Relaxed structures: Ca(OH)2 on SnS2

In the stack, the two sheets are strained by up to about 3% to share a cell.

The stack (Ca7H14O14S14Sn7), relaxed in r2SCAN+rVV10:
56
Lattice="9.5757 0 0 4.7879 8.2928 0 0 0 23.473" pbc="T T F"
S 5.473 0.788 6.987
S 8.89 1.977 6.986
S 2.735 3.159 6.986
S 6.156 4.347 6.986
S 9.575 5.529 6.993
S 12.994 6.709 6.986
S 6.843 7.898 6.987
Sn 3.428 1.184 8.466
Sn 6.839 2.377 8.464
Sn 10.262 3.554 8.468
Sn 4.1 4.735 8.466
Sn 7.522 5.925 8.472
Sn 10.941 7.106 8.472
Sn 4.786 8.289 8.462
S 7.522 0.4 9.936
S 1.372 1.574 9.936
S 5.465 6.316 9.946
S 4.79 2.766 9.955
S 8.211 3.949 9.951
S 11.63 5.132 9.956
S 8.89 7.503 9.958
H 4.415 0.959 12.273
H 10.572 2.141 12.29
H 7.154 3.332 12.278
H 3.728 4.514 12.272
H 9.887 5.699 12.271
H 6.462 6.881 12.28
H 12.62 8.072 12.29
O 4.413 0.961 13.236
O 7.141 3.324 13.241
O 3.733 4.514 13.235
O 9.883 5.698 13.235
O 6.474 6.889 13.243
O 10.563 2.153 13.252
O 12.627 8.059 13.253
Ca 0.312 0.17 14.372
Ca 6.466 1.353 14.37
Ca 3.046 2.54 14.369
Ca 9.2 3.725 14.369
Ca 5.782 4.91 14.368
Ca 11.937 6.092 14.369
Ca 8.519 7.279 14.367
O 2.364 0.566 15.498
O 8.518 1.749 15.499
O 5.097 2.935 15.498
O 11.255 4.12 15.498
O 7.834 5.304 15.497
O 4.414 6.488 15.499
O 10.57 7.673 15.498
H 2.362 0.565 16.461
H 8.517 1.749 16.462
H 5.097 2.934 16.461
H 11.254 4.119 16.461
H 7.834 5.304 16.46
H 4.414 6.488 16.462
H 10.569 7.673 16.461
